Relaxed surfaces of GaGeRu2 (P4/mmm)

Miller indices refer to the conventional cell with roughly a = 4.2 Å, c = 3.0 Å. A slab's termination, or an adsorbate's site, needn't be the most stable one. Unless it was free, the lattice is the bulk crystal's, which may come from another functional.

A (111) slab with CO added as an adsorbate (1 C, 4 Ga, 4 Ge, 1 O and 8 Ru atoms), relaxed in RPBE with the first 8 atoms held:
18
Lattice="5.2767 0 0 1.7584 4.9751 0 0 0 20.8824" pbc="T T F"
Ga 5.211 3.685 5.803
Ge 1.832 1.296 5.887
Ru 4.426 1.191 6.041
Ru 2.598 3.776 6.041
Ge 0.001 0.001 8.114
Ru 2.639 0.001 8.114
Ru 0.88 2.488 8.114
Ga 3.518 2.488 8.114
Ru 4.39 1.141 10.213
Ru 2.732 3.737 10.24
Ge 5.284 3.702 10.24
Ga 1.776 1.251 10.259
Ru 6.124 2.547 12.271
Ge 3.49 2.496 12.414
Ga 0.026 0.042 12.531
Ru 2.653 0.032 12.587
C 2.652 0.025 14.468
O 2.65 0.025 15.632

A (111) slab with CO added as an adsorbate (1 C, 4 Ga, 4 Ge, 1 O and 8 Ru atoms), relaxed in RPBE with the first 8 atoms held:
18
Lattice="5.2767 0 0 1.7584 4.9751 0 0 0 20.8824" pbc="T T F"
Ga 5.211 3.685 5.803
Ge 1.832 1.296 5.887
Ru 4.426 1.191 6.041
Ru 2.598 3.776 6.041
Ge 0.001 0.001 8.114
Ru 2.639 0.001 8.114
Ru 0.88 2.488 8.114
Ga 3.518 2.488 8.114
Ru 4.414 1.234 10.23
Ga 1.775 1.252 10.213
Ru 2.642 3.743 10.232
Ge 5.271 3.724 10.269
Ge 3.36 2.372 12.402
Ru 6.083 2.604 12.4
Ru 4.486 4.863 12.4
Ga 0.161 0.109 12.505
C 5.342 3.767 13.954
O 5.362 3.791 15.137

A (111) slab (4 Ga, 4 Ge and 8 Ru atoms), relaxed in RPBE with the first 8 atoms held:
16
Lattice="5.2767 0 0 1.7584 4.9751 0 0 0 20.8824" pbc="T T F"
Ga 5.211 3.685 5.803
Ge 1.832 1.296 5.887
Ru 4.426 1.191 6.041
Ru 2.598 3.776 6.041
Ge 0.001 0.001 8.114
Ru 2.639 0.001 8.114
Ru 0.88 2.488 8.114
Ga 3.518 2.488 8.114
Ru 4.426 1.18 10.17
Ru 2.68 3.71 10.215
Ga 1.775 1.251 10.256
Ge 5.267 3.719 10.255
Ru 2.674 0.011 12.319
Ru 6.101 2.55 12.299
Ga 0.054 0.044 12.538
Ge 3.442 2.482 12.477
